Relaxed surfaces of ErNi6Si4 (P-6m2)

Miller indices refer to the conventional cell with roughly a = 6.6 Å, c = 3.7 Å. A slab's termination, or an adsorbate's site, needn't be the most stable one. Unless it was free, the lattice is the bulk crystal's, which may come from another functional.

A (20-21) slab (5 Er, 30 Ni and 20 Si atoms), relaxed in r2SCAN with the first 17 atoms held:
55
Lattice="6.5451 0 0 3.2725 9.2525 0 0 0 25.6241" pbc="T T F"
Si 1.925 2.126 10.868
Si 4.62 2.126 10.868
Si 3.273 6.445 11.264
Si 6.545 8.095 12.12
Ni 6.545 5.752 12.158
Ni 3.273 3.133 12.553
Ni 2.003 0.736 12.661
Ni 4.542 0.736 12.661
Er 6.545 2.89 12.867
Ni 4.565 7.395 13.024
Ni 8.525 7.395 13.024
Si 1.925 5.016 13.108
Si 4.62 5.016 13.108
Si 6.545 0.083 13.504
Si 3.273 1.733 14.36
Ni 6.545 8.642 14.398
Ni 3.273 6.023 14.793
Si 6.545 2.386 7.712
Ni 6.545 0.147 7.887
Ni 6.545 6.614 8.185
Ni 5.301 4.221 8.278
Ni 7.789 4.221 8.278
Er 3.273 6.369 8.363
Si 5.29 8.539 8.491
Si 7.8 8.539 8.491
Ni 1.941 1.655 8.652
Ni 4.604 1.655 8.652
Si 3.273 3.528 8.874
Si 6.545 5.236 9.881
Ni 6.545 2.886 10.014
Ni 3.273 0.243 10.326
Ni 5.266 7.137 10.41
Ni 7.824 7.137 10.41
Er 3.273 9.241 10.567
Ni 1.993 4.514 10.773
Ni 4.552 4.514 10.773
Ni 2.021 3.621 14.881
Ni 4.524 3.621 14.881
Er 6.545 5.795 15.099
Ni 1.305 1.053 15.208
Ni 5.24 1.053 15.208
Si 4.606 7.92 15.373
Si 8.485 7.92 15.373
Si 6.545 2.95 15.712
Ni 3.273 2.314 16.709
Si 3.273 4.65 16.67
Ni 3.273 8.987 16.95
Ni 4.586 6.463 17.095
Ni 8.504 6.463 17.095
Ni 5.287 3.925 17.349
Ni 7.803 3.925 17.349
Er 6.545 8.68 17.355
Si 1.274 1.601 17.531
Si 5.271 1.601 17.531
Si 6.545 5.754 17.973

A (10-11) slab (4 Er, 24 Ni and 16 Si atoms), relaxed in r2SCAN with the first 16 atoms held:
44
Lattice="6.5451 0 0 3.2725 6.7453 0 0 0 27.4548" pbc="T T F"
Si 1.925 3.907 11.862
Si 4.62 3.907 11.862
Si 3.273 0.394 11.952
Ni 4.565 6.179 12.572
Ni 8.525 6.179 12.572
Ni 2.003 2.001 13.091
Ni 4.542 2.001 13.091
Si 6.545 1.105 13.669
Ni 3.273 4.298 13.785
Er 6.545 3.964 14.001
Ni 3.273 0.154 14.283
Si 4.62 5.89 14.934
Si 8.471 5.89 14.934
Si 3.273 2.377 15.025
Ni 1.292 1.416 15.645
Ni 5.253 1.416 15.645
Ni 3.273 0.452 7.886
Er 3.273 6.704 8.003
Ni 6.545 3.006 8.384
Si 1.992 2.06 8.688
Si 4.553 2.06 8.688
Si 6.545 5.189 8.79
Ni 4.594 4.231 9.581
Ni 8.496 4.231 9.581
Ni 1.977 0.039 10.011
Ni 4.568 0.039 10.011
Si 3.273 5.837 10.636
Ni 3.273 2.312 10.723
Er 6.545 1.981 10.886
Ni 6.545 4.94 11.203
Ni 2.007 3.979 16.129
Ni 4.538 3.979 16.129
Si 6.545 3.023 16.707
Ni 3.273 6.294 16.864
Er 6.545 5.965 17.072
Ni 3.273 2.124 17.334
Si 1.361 1.11 18.116
Si 5.184 1.11 18.116
Si 3.273 4.271 18.122
Ni 5.282 3.335 18.551
Ni 7.808 3.335 18.551
Ni 4.641 5.781 18.999
Ni 8.449 5.781 18.999
Si 6.545 4.854 19.69

A (30-31) slab (7 Er, 42 Ni and 28 Si atoms), relaxed in r2SCAN with the first 31 atoms held:
77
Lattice="6.5451 0 0 3.2725 12.3474 0 0 0 27.7033" pbc="T T F"
Si 3.273 9.703 11.67
Ni 3.273 3.431 11.86
Si 1.925 5.383 12.065
Si 4.62 5.383 12.065
Er 6.545 3.248 12.213
Si 6.545 11.48 12.213
Ni 2.003 1.093 12.401
Ni 4.542 1.093 12.401
Ni 6.545 9.183 12.676
Ni 4.565 10.955 13.229
Ni 8.525 10.955 13.229
Si 6.545 0.604 13.349
Ni 3.273 6.679 13.539
Si 4.62 8.631 13.743
Si 8.471 8.631 13.743
Si 3.273 2.381 13.892
Er 6.545 6.497 13.892
Ni 2.003 4.342 14.08
Ni 4.542 4.342 14.08
Ni 3.273 0.084 14.354
Ni 1.292 1.856 14.907
Ni 5.253 1.856 14.907
Si 6.545 3.852 15.028
Ni 3.273 9.928 15.217
Si 4.62 11.88 15.422
Si 8.471 11.88 15.422
Si 3.273 5.63 15.57
Er 6.545 9.745 15.57
Ni 4.542 7.59 15.759
Ni 8.549 7.59 15.759
Ni 3.273 3.333 16.033
Ni 3.273 11.602 7.862
Ni 6.545 9.217 8.644
Si 5.343 11.205 8.639
Si 7.747 11.205 8.639
Er 3.273 9.109 8.828
Si 6.545 5.047 8.91
Ni 5.302 6.944 9.148
Ni 7.788 6.944 9.148
Ni 6.545 2.887 9.508
Si 3.273 6.388 9.849
Ni 1.94 4.504 9.975
Ni 4.605 4.504 9.975
Ni 3.273 0.186 10.201
Si 2.005 2.169 10.291
Si 4.541 2.169 10.291
Er 6.545 0.013 10.443
Si 6.545 8.225 10.562
Ni 5.273 10.202 10.732
Ni 7.817 10.202 10.732
Ni 6.545 5.949 11.088
Ni 4.546 7.708 11.545
Ni 8.544 7.708 11.545
Ni 5.241 5.127 16.527
Ni 7.849 5.127 16.527
Si 6.545 7.073 16.689
Ni 6.545 0.829 16.87
Si 1.339 2.813 17.1
Si 5.206 2.813 17.1
Er 3.273 0.624 17.285
Si 3.273 8.896 17.288
Ni 4.525 10.789 17.455
Ni 8.565 10.789 17.455
Ni 3.273 6.634 17.775
Ni 5.286 8.317 18.127
Ni 7.804 8.317 18.127
Ni 6.545 4.126 18.472
Si 6.545 10.23 18.507
Si 5.275 6.081 18.725
Si 7.815 6.081 18.725
Er 3.273 3.956 18.907
Si 3.273 12.184 18.921
Ni 1.257 1.804 19.093
Ni 5.288 1.804 19.093
Ni 5.335 11.834 19.579
Ni 7.756 11.834 19.579
Si 3.273 1.293 20.088

A (0001) slab (3 Er, 18 Ni and 12 Si atoms), relaxed in r2SCAN with the first 11 atoms held:
33
Lattice="6.5451 0 0 -3.2725 5.6682 0 0 0 24.4213" pbc="T T F"
Er 0 0 11.297
Ni 3.273 0.397 11.297
Ni 1.98 2.636 11.297
Ni 4.565 2.636 11.297
Si 0 3.779 11.297
Si 1.925 1.112 13.125
Si 4.62 1.112 13.125
Ni 0 2.313 13.125
Si 3.273 3.445 13.125
Ni -1.269 4.512 13.125
Ni 1.269 4.512 13.125
Er 0 0 7.649
Si 0 3.779 7.563
Ni 3.273 0.424 7.818
Ni 2.003 2.622 7.818
Ni 4.542 2.622 7.818
Si 1.917 1.107 9.493
Si 4.628 1.107 9.493
Ni 0 2.305 9.454
Si 3.273 3.455 9.493
Ni -1.277 4.516 9.454
Ni 1.277 4.516 9.454
Ni 3.273 0.411 14.93
Ni 1.992 2.629 14.93
Ni 4.553 2.629 14.93
Si 0 3.779 14.924
Er 0 0 15.04
Ni 0 2.272 16.612
Ni -1.305 4.532 16.612
Ni 1.305 4.532 16.612
Si 1.995 1.152 16.844
Si 4.551 1.152 16.844
Si 3.273 3.365 16.844
